Relaxed structures from a DFT study of acetic acid adsorbed on bare CoSi2(111), ending in a Si-Co-Si trilayer

They can include metastable forms and reference structures, such as a clean host or a free molecule. Learned potentials proposed many of the starting structures, and made any amorphous part.

A slab (C2Co27H4O2Si54), relaxed in r2SCAN+rVV10 with the first 27 atoms held:
89
Lattice="11.2586 0 0 -5.6293 9.7502 0 0 0 29" pbc="T T F"
Si 0 0 5
Si 3.753 0 5
Si 7.506 0 5
Si -1.876 3.25 5
Si 1.876 3.25 5
Si 5.629 3.25 5
Si -3.753 6.5 5
Si 0 6.5 5
Si 3.753 6.5 5
Co 0 2.167 5.766
Co 3.753 2.167 5.766
Co 7.506 2.167 5.766
Co -1.876 5.417 5.766
Co 1.876 5.417 5.766
Co 5.629 5.417 5.766
Co -3.753 8.667 5.766
Co 0 8.667 5.766
Co 3.753 8.667 5.766
Si 1.876 1.083 6.532
Si 5.629 1.083 6.532
Si 9.382 1.083 6.532
Si 0 4.333 6.532
Si 3.753 4.333 6.532
Si 7.506 4.333 6.532
Si -1.876 7.583 6.532
Si 1.876 7.583 6.532
Si 5.629 7.583 6.532
Si 0.007 2.165 8.04
Si 3.753 2.15 8.043
Si 7.515 2.156 8.043
Si -1.863 5.421 8.039
Si 1.867 5.418 8.043
Si 5.643 5.42 8.049
Si -3.738 8.67 8.039
Si -0.005 8.659 8.033
Si 3.753 8.673 8.043
Co 5.633 1.065 8.836
Co 3.754 4.329 8.842
Co 7.521 4.331 8.846
Co -1.869 7.583 8.838
Co 1.867 7.588 8.835
Co 5.64 7.59 8.846
Co 1.881 1.079 8.851
Co 9.392 1.083 8.853
Co 0.003 4.33 8.851
Si 3.753 6.504 9.55
Si 0.007 0.005 9.649
Si 7.514 -0.001 9.633
Si -1.863 3.245 9.648
Si 1.874 3.243 9.636
Si 5.636 3.241 9.553
Si -3.744 6.5 9.622
Si -0.001 6.497 9.643
Si -1.874 9.742 9.645
Si 5.638 1.049 11.127
Si 1.888 1.078 11.143
Si 9.398 1.082 11.147
Si 0.011 4.329 11.143
Si 7.542 4.331 11.149
Si -1.863 7.581 11.127
Si 1.86 7.592 11.124
Si 5.655 7.6 11.149
Si 3.754 4.322 11.155
Co 5.646 3.235 11.816
Co 3.756 6.508 11.812
Co 1.89 3.248 11.938
Co -3.743 6.497 11.928
Co 0.002 6.502 11.944
Co -1.866 9.738 11.947
Co 1.882 9.744 11.932
Co 0.016 0.001 11.957
Co -1.859 3.25 11.956
Si 3.772 2.157 12.548
Si 7.509 2.163 12.547
Si 1.883 5.428 12.546
Si 5.628 5.409 12.52
Si 3.756 8.662 12.547
Si 0.011 2.167 12.606
Si -1.873 5.424 12.586
Si -3.739 8.657 12.586
Si 0.006 8.664 12.61
H 7.404 6.422 14.196
O 5.343 5.261 14.304
O 7.142 6.29 15.184
C 6.021 5.671 15.287
H 5.063 4.45 16.717
C 5.485 5.451 16.65
H 4.668 6.16 16.806
H 6.253 5.613 17.401

A slab (C2Co27H4O2Si54), relaxed in r2SCAN+rVV10 with the first 27 atoms held:
89
Lattice="11.2586 0 0 -5.6293 9.7502 0 0 0 29" pbc="T T F"
Si 0 0 5
Si 3.753 0 5
Si 7.506 0 5
Si -1.876 3.25 5
Si 1.876 3.25 5
Si 5.629 3.25 5
Si -3.753 6.5 5
Si 0 6.5 5
Si 3.753 6.5 5
Co 0 2.167 5.766
Co 3.753 2.167 5.766
Co 7.506 2.167 5.766
Co -1.876 5.417 5.766
Co 1.876 5.417 5.766
Co 5.629 5.417 5.766
Co -3.753 8.667 5.766
Co 0 8.667 5.766
Co 3.753 8.667 5.766
Si 1.876 1.083 6.532
Si 5.629 1.083 6.532
Si 9.382 1.083 6.532
Si 0 4.333 6.532
Si 3.753 4.333 6.532
Si 7.506 4.333 6.532
Si -1.876 7.583 6.532
Si 1.876 7.583 6.532
Si 5.629 7.583 6.532
Si 0.01 2.156 8.043
Si 3.759 2.165 8.039
Si 7.506 2.15 8.043
Si -1.863 5.42 8.049
Si 1.89 5.421 8.039
Si 5.62 5.418 8.043
Si -3.752 8.673 8.043
Si 0.015 8.67 8.039
Si 3.747 8.659 8.033
Co 9.386 1.065 8.836
Co 0.015 4.331 8.847
Co 7.507 4.329 8.842
Co -1.865 7.59 8.846
Co 1.884 7.583 8.838
Co 5.62 7.588 8.835
Co 1.887 1.083 8.853
Co 5.633 1.079 8.851
Co 3.756 4.33 8.851
Si 0.008 -0.001 9.633
Si 3.76 0.005 9.649
Si -1.87 3.241 9.553
Si 1.89 3.245 9.648
Si 5.627 3.243 9.636
Si -3.753 6.504 9.55
Si 0.009 6.5 9.622
Si 3.752 6.497 9.643
Si 1.879 9.742 9.645
Si 9.391 1.048 11.127
Si 1.893 1.082 11.147
Si 5.641 1.078 11.143
Si 0.037 4.331 11.149
Si 3.764 4.329 11.143
Si -1.85 7.599 11.149
Si 1.89 7.581 11.127
Si 5.613 7.592 11.125
Si 7.508 4.322 11.155
Co -1.859 3.235 11.816
Co -3.75 6.508 11.812
Co 5.643 3.248 11.938
Co 0.01 6.497 11.928
Co 3.755 6.501 11.944
Co -5.624 9.743 11.932
Co 1.887 9.738 11.947
Co 3.769 0.001 11.957
Co 1.894 3.25 11.956
Si 0.003 2.162 12.547
Si 7.525 2.157 12.549
Si -1.877 5.409 12.52
Si 5.636 5.428 12.546
Si -3.75 8.661 12.547
Si 3.764 2.167 12.606
Si 1.88 5.424 12.586
Si 0.014 8.657 12.587
Si 3.759 8.664 12.61
H -0.107 6.434 14.197
O -2.16 5.259 14.304
O -0.368 6.297 15.186
C -1.482 5.668 15.288
H -2.322 4.383 16.731
C -2.009 5.423 16.65
H -2.901 6.04 16.784
H -1.27 5.674 17.404

A slab (C2Co27H4O2Si54), relaxed in r2SCAN+rVV10 with the first 27 atoms held:
89
Lattice="11.2586 0 0 -5.6293 9.7502 0 0 0 29" pbc="T T F"
Si 0 0 5
Si 3.753 0 5
Si 7.506 0 5
Si -1.876 3.25 5
Si 1.876 3.25 5
Si 5.629 3.25 5
Si -3.753 6.5 5
Si 0 6.5 5
Si 3.753 6.5 5
Co 0 2.167 5.766
Co 3.753 2.167 5.766
Co 7.506 2.167 5.766
Co -1.876 5.417 5.766
Co 1.876 5.417 5.766
Co 5.629 5.417 5.766
Co -3.753 8.667 5.766
Co 0 8.667 5.766
Co 3.753 8.667 5.766
Si 1.876 1.083 6.532
Si 5.629 1.083 6.532
Si 9.382 1.083 6.532
Si 0 4.333 6.532
Si 3.753 4.333 6.532
Si 7.506 4.333 6.532
Si -1.876 7.583 6.532
Si 1.876 7.583 6.532
Si 5.629 7.583 6.532
Si 0.003 2.174 8.033
Si 3.746 2.173 8.043
Si 7.52 2.173 8.043
Si -1.872 5.402 8.039
Si 1.879 5.402 8.039
Si 5.634 5.411 8.039
Si -3.759 8.662 8.042
Si 0.004 8.652 8.048
Si 3.766 8.662 8.043
Co 1.867 1.088 8.835
Co 5.633 1.083 8.843
Co 9.399 1.088 8.837
Co 0.004 4.325 8.838
Co -1.877 7.57 8.846
Co 1.886 7.571 8.847
Co 3.757 4.331 8.851
Co 7.511 4.331 8.851
Co 5.634 7.573 8.853
Si -1.869 3.25 9.645
Si 1.878 3.251 9.643
Si 5.633 3.255 9.636
Si 0.004 6.492 9.621
Si 3.764 6.489 9.648
Si 7.504 6.489 9.65
Si -5.625 9.742 9.633
Si -1.88 9.747 9.55
Si 1.887 9.747 9.555
Si 1.86 1.091 11.125
Si 9.415 1.091 11.127
Si 0.008 4.319 11.127
Si 3.761 4.323 11.143
Si 7.515 4.324 11.143
Si -1.878 7.55 11.149
Si 1.896 7.551 11.149
Si 5.638 7.568 11.147
Si 5.639 1.085 11.156
Co -1.883 9.741 11.813
Co 1.897 9.74 11.819
Co -1.862 3.245 11.947
Co 1.876 3.244 11.944
Co 5.637 3.237 11.937
Co 0.007 6.49 11.926
Co -5.622 9.746 11.931
Co 3.761 6.483 11.956
Co 7.512 6.483 11.959
Si 3.746 2.153 12.546
Si 7.522 2.153 12.549
Si -3.748 8.665 12.547
Si 0.006 8.667 12.521
Si 3.757 8.664 12.549
Si 0.005 2.16 12.609
Si -1.861 5.407 12.586
Si 1.871 5.407 12.586
Si 5.634 5.404 12.606
H 0.018 6.617 14.19
O -0.019 8.983 14.308
O -0.006 6.907 15.18
C -0.041 8.187 15.288
C -0.146 8.746 16.655
H 0.312 9.731 16.69
H -1.21 8.855 16.886
H 0.295 8.068 17.381

A slab (C2Co27H4O2Si54), relaxed in r2SCAN+rVV10 with the first 27 atoms held:
89
Lattice="11.2586 0 0 -5.6293 9.7502 0 0 0 29" pbc="T T F"
Si 0 0 5
Si 3.753 0 5
Si 7.506 0 5
Si -1.876 3.25 5
Si 1.876 3.25 5
Si 5.629 3.25 5
Si -3.753 6.5 5
Si 0 6.5 5
Si 3.753 6.5 5
Co 0 2.167 5.766
Co 3.753 2.167 5.766
Co 7.506 2.167 5.766
Co -1.876 5.417 5.766
Co 1.876 5.417 5.766
Co 5.629 5.417 5.766
Co -3.753 8.667 5.766
Co 0 8.667 5.766
Co 3.753 8.667 5.766
Si 1.876 1.083 6.532
Si 5.629 1.083 6.532
Si 9.382 1.083 6.532
Si 0 4.333 6.532
Si 3.753 4.333 6.532
Si 7.506 4.333 6.532
Si -1.876 7.583 6.532
Si 1.876 7.583 6.532
Si 5.629 7.583 6.532
Si 0.007 2.157 8.044
Si 3.757 2.164 8.047
Si 7.511 2.167 8.04
Si -1.867 5.41 8.04
Si 1.889 5.416 8.041
Si 5.634 5.42 8.036
Si -3.76 8.65 8.044
Si 0.004 8.663 8.04
Si 3.76 8.662 8.04
Co 1.875 1.063 8.843
Co 5.639 1.078 8.84
Co 9.392 1.079 8.849
Co 0.017 4.327 8.845
Co 3.764 4.341 8.841
Co 7.508 4.337 8.833
Co -1.876 7.574 8.839
Co 1.886 7.577 8.844
Co 5.621 7.576 8.854
Si 1.896 3.234 9.619
Si 5.637 3.249 9.624
Si -1.872 3.252 9.596
Si 0.006 6.497 9.611
Si 7.5 6.503 9.636
Si -1.873 9.741 9.627
Si 1.886 9.744 9.631
Si 5.63 9.745 9.637
Si 3.748 6.497 9.661
Si 1.886 1.089 11.148
Si 5.658 1.068 11.121
Si 0.033 4.304 11.129
Si 3.783 4.35 11.122
Si 7.507 4.341 11.122
Si -1.866 7.57 11.133
Si 1.88 7.61 11.126
Si 9.375 1.077 11.152
Si 5.596 7.584 11.152
Co 0.001 0.028 11.939
Co 7.514 0.001 11.935
Co 1.975 3.216 11.908
Co -1.876 3.256 11.873
Co 5.648 3.266 11.922
Co 0.023 6.474 11.905
Co 7.484 6.512 11.928
Co -1.876 9.723 11.923
Co 3.698 6.464 11.988
Si 3.869 2.098 12.506
Si -1.904 5.43 12.525
Si -0.016 2.196 12.649
Si 7.511 2.178 12.582
Si 5.631 5.426 12.592
Si -0.003 8.649 12.575
Si -3.759 8.659 12.571
Si 3.76 8.658 12.599
Si 1.813 5.437 12.732
O 1.772 4.028 13.733
C 0.698 3.108 14.315
H -0.859 4.231 14.426
H 2.2 1.615 14.741
O -0.203 3.835 15.029
C 1.423 2.181 15.253
H 0.703 1.48 15.676
H 1.868 2.767 16.06

A slab (C2Co27H4O2Si54), relaxed in r2SCAN+rVV10 with the first 27 atoms held:
89
Lattice="11.2586 0 0 -5.6293 9.7502 0 0 0 29" pbc="T T F"
Si 0 0 5
Si 3.753 0 5
Si 7.506 0 5
Si -1.876 3.25 5
Si 1.876 3.25 5
Si 5.629 3.25 5
Si -3.753 6.5 5
Si 0 6.5 5
Si 3.753 6.5 5
Co 0 2.167 5.766
Co 3.753 2.167 5.766
Co 7.506 2.167 5.766
Co -1.876 5.417 5.766
Co 1.876 5.417 5.766
Co 5.629 5.417 5.766
Co -3.753 8.667 5.766
Co 0 8.667 5.766
Co 3.753 8.667 5.766
Si 1.876 1.083 6.532
Si 5.629 1.083 6.532
Si 9.382 1.083 6.532
Si 0 4.333 6.532
Si 3.753 4.333 6.532
Si 7.506 4.333 6.532
Si -1.876 7.583 6.532
Si 1.876 7.583 6.532
Si 5.629 7.583 6.532
Si 0.005 2.175 8.038
Si 3.762 2.181 8.049
Si 7.513 2.168 8.048
Si -1.898 5.411 8.04
Si 1.898 5.418 8.037
Si 5.631 5.429 8.033
Si -3.757 8.659 8.035
Si 0.008 8.669 8.05
Si 3.764 8.656 8.037
Co 1.878 1.086 8.837
Co 9.397 1.081 8.84
Co 0.006 4.347 8.818
Co -1.878 7.575 8.836
Co 1.891 7.574 8.836
Co 5.636 7.588 8.845
Co 5.639 1.1 8.889
Co 3.771 4.34 8.858
Co 7.481 4.321 8.855
Si -1.884 9.745 9.537
Si -1.873 3.256 9.555
Si 1.883 3.255 9.553
Si 0.009 6.504 9.61
Si 3.768 6.504 9.644
Si 7.503 6.492 9.631
Si -5.614 9.743 9.629
Si 1.897 9.743 9.563
Si 5.618 3.258 9.699
Si 1.888 1.092 11.136
Si 9.435 1.064 11.132
Si 7.481 4.324 11.148
Si 0.003 4.357 11.099
Si -1.866 7.547 11.119
Si 1.903 7.573 11.121
Si 5.644 7.598 11.122
Si 5.638 1.139 11.213
Si 3.772 4.353 11.163
Co 7.526 0.01 11.839
Co -1.868 3.26 11.822
Co 1.877 3.276 11.815
Co -1.861 9.73 11.788
Co 0.031 0.007 11.947
Co -3.736 6.481 11.932
Co 0.016 6.495 11.912
Co 3.767 6.511 11.956
Co 5.599 3.287 12.144
Si 7.596 2.142 12.526
Si -0.007 2.198 12.508
Si -1.854 5.412 12.541
Si -3.742 8.634 12.529
Si 0.025 8.65 12.469
Si 3.704 2.146 12.613
Si 1.875 5.43 12.555
Si 5.648 5.513 12.571
Si 3.762 8.676 12.57
C 6.028 3.135 13.953
O 3.484 1.833 14.233
O 7.13 2.452 14.188
H 2.653 1.386 14.431
H 4.465 4.139 15.043
C 5.434 3.677 15.207
H 6.136 4.421 15.602
H 5.35 2.877 15.945

A slab (C2Co27H4O2Si54), relaxed in r2SCAN+rVV10 with the first 27 atoms held:
89
Lattice="11.2586 0 0 -5.6293 9.7502 0 0 0 29" pbc="T T F"
Si 0 0 5
Si 3.753 0 5
Si 7.506 0 5
Si -1.876 3.25 5
Si 1.876 3.25 5
Si 5.629 3.25 5
Si -3.753 6.5 5
Si 0 6.5 5
Si 3.753 6.5 5
Co 0 2.167 5.766
Co 3.753 2.167 5.766
Co 7.506 2.167 5.766
Co -1.876 5.417 5.766
Co 1.876 5.417 5.766
Co 5.629 5.417 5.766
Co -3.753 8.667 5.766
Co 0 8.667 5.766
Co 3.753 8.667 5.766
Si 1.876 1.083 6.532
Si 5.629 1.083 6.532
Si 9.382 1.083 6.532
Si 0 4.333 6.532
Si 3.753 4.333 6.532
Si 7.506 4.333 6.532
Si -1.876 7.583 6.532
Si 1.876 7.583 6.532
Si 5.629 7.583 6.532
Si -0.013 2.145 8.04
Si 3.762 2.165 8.049
Si 7.512 2.166 8.048
Si -1.864 5.412 8.038
Si 1.89 5.429 8.037
Si 5.628 5.427 8.036
Si -3.759 8.661 8.035
Si 0.018 8.662 8.05
Si 3.765 8.657 8.033
Co 1.872 1.079 8.836
Co 0.017 4.324 8.818
Co 3.755 4.341 8.836
Co 7.514 4.341 8.838
Co -1.87 7.577 8.838
Co 5.639 7.58 8.845
Co 5.653 1.075 8.891
Co 9.362 1.062 8.856
Co 1.895 7.588 8.856
Si -1.881 9.74 9.541
Si -1.868 3.243 9.556
Si 1.887 3.248 9.611
Si 5.637 3.264 9.562
Si -3.747 6.508 9.63
Si 0.011 6.496 9.557
Si 3.767 6.502 9.642
Si 5.626 9.743 9.63
Si 1.882 9.726 9.7
Si 1.857 1.097 11.12
Si 9.367 1.054 11.148
Si 0.029 4.312 11.1
Si 3.763 4.348 11.121
Si 7.523 4.375 11.131
Si -1.857 7.574 11.135
Si 5.655 7.574 11.122
Si 5.686 1.047 11.215
Si 1.909 7.574 11.16
Co 3.747 0.01 11.792
Co -1.859 3.242 11.823
Co 5.653 3.249 11.838
Co 0.026 6.476 11.821
Co -0.005 0.013 11.931
Co 1.885 3.255 11.912
Co -3.726 6.51 11.949
Co 3.774 6.495 11.952
Co 1.896 9.692 12.144
Si 0.01 2.18 12.541
Si 3.753 2.19 12.471
Si 7.534 2.247 12.526
Si -1.848 5.386 12.513
Si -3.778 8.681 12.53
Si 1.889 5.402 12.559
Si 5.644 5.411 12.57
Si -0.038 8.619 12.616
Si 3.848 8.624 12.57
C 7.609 0.391 13.953
O 7.574 1.687 14.188
O -0.439 8.62 14.231
H -1.211 8.08 14.438
H 2.072 8.283 15.038
C 2.148 9.354 15.205
H 3.138 9.596 15.608
H 1.405 9.676 15.938

A slab (C2Co27H4O2Si54), relaxed in rev-vdW-DF2 with the first 27 atoms held:
89
Lattice="11.3464 0 0 -5.6732 9.8263 0 0 0 29.2262" pbc="T T F"
Si 0 0 5.039
Si 3.782 0 5.039
Si 7.564 0 5.039
Si -1.891 3.275 5.039
Si 1.891 3.275 5.039
Si 5.673 3.275 5.039
Si -3.782 6.551 5.039
Si 0 6.551 5.039
Si 3.782 6.551 5.039
Co 0 2.184 5.811
Co 3.782 2.184 5.811
Co 7.565 2.184 5.811
Co -1.891 5.459 5.811
Co 1.891 5.459 5.811
Co 5.673 5.459 5.811
Co -3.782 8.735 5.811
Co 0 8.735 5.811
Co 3.782 8.735 5.811
Si 1.891 1.091 6.583
Si 5.673 1.091 6.583
Si 9.455 1.091 6.583
Si 0 4.367 6.583
Si 3.782 4.367 6.583
Si 7.564 4.367 6.583
Si -1.891 7.642 6.583
Si 1.891 7.642 6.583
Si 5.673 7.642 6.583
Si 0.008 2.172 8.105
Si 3.788 2.182 8.102
Si 7.565 2.166 8.105
Si -1.877 5.462 8.114
Si 1.906 5.464 8.101
Si 5.662 5.462 8.104
Si -3.784 8.74 8.105
Si 0.016 8.738 8.101
Si 3.775 8.726 8.093
Co 1.9 1.091 8.926
Co 5.678 1.088 8.924
Co 9.458 1.07 8.907
Co 0.017 4.365 8.917
Co 3.786 4.364 8.923
Co 7.564 4.362 8.912
Co 1.898 7.642 8.912
Co 5.66 7.648 8.906
Co -1.879 7.651 8.916
Si -1.884 3.265 9.635
Si -3.783 6.555 9.634
Si 3.789 0.007 9.735
Si 1.906 3.269 9.734
Si 5.67 3.267 9.723
Si 0.008 6.55 9.708
Si 3.781 6.548 9.732
Si -5.666 9.825 9.723
Si 1.893 9.817 9.733
Si 1.906 1.089 11.24
Si 5.685 1.088 11.236
Si 9.462 1.056 11.219
Si 0.038 4.361 11.237
Si 3.794 4.362 11.236
Si 7.561 4.354 11.242
Si 1.901 7.638 11.223
Si 5.656 7.65 11.217
Si -1.867 7.662 11.237
Co -1.875 3.26 11.914
Co -3.779 6.558 11.913
Co 5.685 3.272 12.044
Co 0.004 6.544 12.034
Co 3.782 6.551 12.05
Co -5.669 9.819 12.04
Co 3.798 0.003 12.06
Co 1.909 3.274 12.058
Co 1.899 9.812 12.052
Si -1.899 5.446 12.634
Si 0.001 2.181 12.684
Si 3.792 2.184 12.745
Si 7.582 2.175 12.686
Si 1.893 5.463 12.72
Si 5.681 5.469 12.685
Si -3.779 8.727 12.684
Si 0.01 8.725 12.72
Si 3.788 8.731 12.743
H -0.124 6.472 14.309
O -2.19 5.288 14.449
O -0.378 6.341 15.312
C -1.5 5.705 15.43
C -2.01 5.465 16.806
H -2.257 4.4 16.917
H -2.946 6.03 16.934
H -1.278 5.776 17.557

A slab (C2Co27H4O2Si54), relaxed in vdW-DF2 with the first 27 atoms held:
89
Lattice="11.6053 0 0 -5.8027 10.0505 0 0 0 29.8932" pbc="T T F"
Si 0 0 5.154
Si 3.869 0 5.154
Si 7.737 0 5.154
Si -1.934 3.35 5.154
Si 1.934 3.35 5.154
Si 5.802 3.35 5.154
Si -3.869 6.7 5.154
Si 0 6.7 5.154
Si 3.869 6.7 5.154
Co 0 2.234 5.944
Co 3.869 2.234 5.944
Co 7.737 2.234 5.944
Co -1.934 5.584 5.944
Co 1.934 5.584 5.944
Co 5.802 5.584 5.944
Co -3.869 8.934 5.944
Co 0 8.934 5.944
Co 3.869 8.934 5.944
Si 1.934 1.116 6.733
Si 5.802 1.116 6.733
Si 9.671 1.116 6.733
Si 0 4.466 6.733
Si 3.869 4.466 6.733
Si 7.737 4.466 6.733
Si -1.934 7.817 6.733
Si 1.934 7.817 6.733
Si 5.802 7.817 6.733
Si 0.007 2.22 8.287
Si 3.876 2.231 8.283
Si 7.743 2.213 8.287
Si -1.918 5.588 8.3
Si 1.954 5.591 8.279
Si 5.793 5.59 8.286
Si -3.872 8.937 8.286
Si 0.022 8.938 8.279
Si 3.858 8.922 8.268
Co 1.942 1.114 9.136
Co 5.811 1.112 9.132
Co 9.676 1.088 9.115
Co 0.023 4.465 9.121
Co 3.874 4.465 9.132
Co 7.737 4.462 9.118
Co -1.919 7.83 9.121
Co 1.942 7.815 9.121
Co 5.786 7.826 9.113
Si -1.926 3.338 9.852
Si -3.869 6.706 9.851
Si 0.007 6.698 9.944
Si 3.877 0.01 9.972
Si 1.953 3.343 9.971
Si 5.799 3.341 9.957
Si 3.868 6.699 9.973
Si -5.796 10.047 9.967
Si 1.939 10.039 9.974
Si 1.951 1.112 11.511
Si 5.82 1.113 11.503
Si 9.681 1.077 11.489
Si 7.73 4.447 11.516
Si 0.054 4.453 11.5
Si 3.887 4.461 11.504
Si 1.942 7.807 11.491
Si 5.788 7.822 11.486
Si -1.907 7.851 11.499
Co -1.912 3.336 12.179
Co -3.857 6.707 12.177
Co 3.89 0.008 12.342
Co 1.961 3.347 12.34
Co 5.816 3.344 12.323
Co -0.002 6.687 12.316
Co 3.868 6.699 12.335
Co -5.794 10.041 12.329
Co 1.944 10.031 12.337
Si -1.945 5.567 12.913
Si 0.006 2.233 13.004
Si 7.757 2.225 13.006
Si 1.93 5.586 13.044
Si 5.812 5.593 13.004
Si -3.858 8.927 13.005
Si 0.006 8.919 13.044
Si 3.88 2.234 13.07
Si 3.877 8.931 13.065
O -2.269 5.386 14.835
H -0.189 6.598 14.812
C -1.618 5.791 15.838
O -0.475 6.446 15.771
C -2.156 5.56 17.221
H 8.921 4.609 17.253
H -2.874 6.354 17.444
H -1.357 5.593 17.958

A slab (C2Co27H4O2Si54), relaxed in rev-vdW-DF2 with the first 27 atoms held:
89
Lattice="11.3464 0 0 -5.6732 9.8263 0 0 0 29.2262" pbc="T T F"
Si 0 0 5.039
Si 3.782 0 5.039
Si 7.564 0 5.039
Si -1.891 3.275 5.039
Si 1.891 3.275 5.039
Si 5.673 3.275 5.039
Si -3.782 6.551 5.039
Si 0 6.551 5.039
Si 3.782 6.551 5.039
Co 0 2.184 5.811
Co 3.782 2.184 5.811
Co 7.565 2.184 5.811
Co -1.891 5.459 5.811
Co 1.891 5.459 5.811
Co 5.673 5.459 5.811
Co -3.782 8.735 5.811
Co 0 8.735 5.811
Co 3.782 8.735 5.811
Si 1.891 1.091 6.583
Si 5.673 1.091 6.583
Si 9.455 1.091 6.583
Si 0 4.367 6.583
Si 3.782 4.367 6.583
Si 7.564 4.367 6.583
Si -1.891 7.642 6.583
Si 1.891 7.642 6.583
Si 5.673 7.642 6.583
Si -0.02 2.161 8.102
Si 3.791 2.183 8.113
Si 7.572 2.186 8.111
Si -1.876 5.451 8.1
Si 1.904 5.471 8.098
Si 5.669 5.47 8.099
Si -3.79 8.73 8.098
Si 0.021 8.728 8.113
Si 3.794 8.725 8.093
Co 1.881 1.092 8.906
Co 9.429 1.067 8.933
Co 0.02 4.355 8.889
Co 3.781 4.375 8.909
Co 7.573 4.378 8.908
Co -1.884 7.634 8.907
Co 1.913 7.647 8.925
Co 5.682 7.64 8.919
Co 5.7 1.083 8.962
Si -1.882 3.268 9.641
Si 5.681 3.29 9.646
Si 0.013 6.545 9.641
Si -1.898 9.816 9.607
Si 1.902 3.274 9.703
Si -3.777 6.561 9.713
Si 3.797 6.551 9.729
Si 5.667 9.82 9.717
Si 1.893 9.798 9.794
Si 1.864 1.108 11.21
Si 9.429 1.056 11.247
Si 0.024 4.346 11.192
Si 3.792 4.38 11.216
Si 7.58 4.416 11.215
Si -1.874 7.632 11.224
Si 1.923 7.629 11.247
Si 5.699 7.634 11.216
Si 5.731 1.053 11.305
Co 3.772 0.013 11.87
Co -1.88 3.264 11.923
Co 5.699 3.272 11.937
Co 0.025 6.531 11.921
Co -0.01 0.016 12.036
Co 1.897 3.282 12.024
Co -3.758 6.564 12.05
Co 3.802 6.544 12.057
Co 1.897 9.752 12.267
Si 3.781 2.201 12.604
Si 7.589 2.264 12.641
Si -1.866 5.427 12.65
Si 0.006 2.201 12.678
Si 1.897 5.445 12.694
Si 5.688 5.449 12.705
Si -0.064 8.688 12.749
Si 3.877 8.689 12.706
Si -3.805 8.754 12.662
C 7.665 0.377 14.084
O 7.635 1.681 14.317
O -0.458 8.675 14.381
H -1.276 8.18 14.577
H 2.083 8.335 15.175
C 2.158 9.414 15.342
H 3.152 9.655 15.758
H 1.403 9.733 16.077

A slab (C2Co27H4O2Si54), relaxed in vdW-DF2 with the first 27 atoms held:
89
Lattice="11.6053 0 0 -5.8027 10.0505 0 0 0 29.8932" pbc="T T F"
Si 0 0 5.154
Si 3.869 0 5.154
Si 7.737 0 5.154
Si -1.934 3.35 5.154
Si 1.934 3.35 5.154
Si 5.802 3.35 5.154
Si -3.869 6.7 5.154
Si 0 6.7 5.154
Si 3.869 6.7 5.154
Co 0 2.234 5.944
Co 3.869 2.234 5.944
Co 7.737 2.234 5.944
Co -1.934 5.584 5.944
Co 1.934 5.584 5.944
Co 5.802 5.584 5.944
Co -3.869 8.934 5.944
Co 0 8.934 5.944
Co 3.869 8.934 5.944
Si 1.934 1.116 6.733
Si 5.802 1.116 6.733
Si 9.671 1.116 6.733
Si 0 4.466 6.733
Si 3.869 4.466 6.733
Si 7.737 4.466 6.733
Si -1.934 7.817 6.733
Si 1.934 7.817 6.733
Si 5.802 7.817 6.733
Si -0.034 2.204 8.284
Si 3.884 2.229 8.298
Si 7.748 2.242 8.293
Si -1.901 5.567 8.281
Si 1.949 5.6 8.275
Si 5.798 5.594 8.281
Si -3.872 8.929 8.28
Si 0.028 8.921 8.298
Si 3.888 8.922 8.266
Co 1.919 1.123 9.107
Co 0.034 4.447 9.095
Co 3.864 4.473 9.115
Co 7.754 4.483 9.107
Co -1.919 7.796 9.11
Co 1.967 7.824 9.127
Co 5.816 7.816 9.126
Co 5.839 1.105 9.195
Co 9.631 1.081 9.157
Si 5.816 3.378 9.845
Si -1.949 10.03 9.793
Si -1.918 3.347 9.857
Si -3.859 6.711 9.935
Si 0.022 6.69 9.872
Si 1.949 3.347 9.95
Si 3.889 6.697 9.962
Si 5.801 10.047 9.95
Si 1.934 10.006 10.076
Si 1.908 1.133 11.475
Si 9.637 1.055 11.535
Si 0.036 4.447 11.463
Si 3.893 4.471 11.485
Si 7.767 4.536 11.473
Si -1.909 7.797 11.499
Si 1.991 7.791 11.498
Si 5.84 7.811 11.48
Si 5.893 1.049 11.618
Co 3.867 0.017 12.098
Co -1.917 3.33 12.185
Co 5.85 3.331 12.183
Co 0.049 6.689 12.201
Co -0.003 0.018 12.319
Co 1.952 3.353 12.321
Co -3.836 6.716 12.316
Co 3.903 6.686 12.337
Co 1.94 9.927 12.631
Si 3.875 2.251 12.909
Si 7.775 2.321 12.923
Si 0.02 2.254 12.995
Si -1.901 5.548 12.967
Si 1.951 5.559 13.018
Si 5.83 5.561 13.008
Si 4 8.871 13.04
Si -3.884 8.954 12.968
Si -0.103 8.883 13.083
C 7.823 0.42 14.461
O 7.809 1.74 14.625
O -0.488 8.884 14.735
H -1.338 8.478 14.97
H 2.078 8.66 15.648
C 2.159 9.737 15.769
H 3.137 9.988 16.196
H 7.194 0.035 16.465
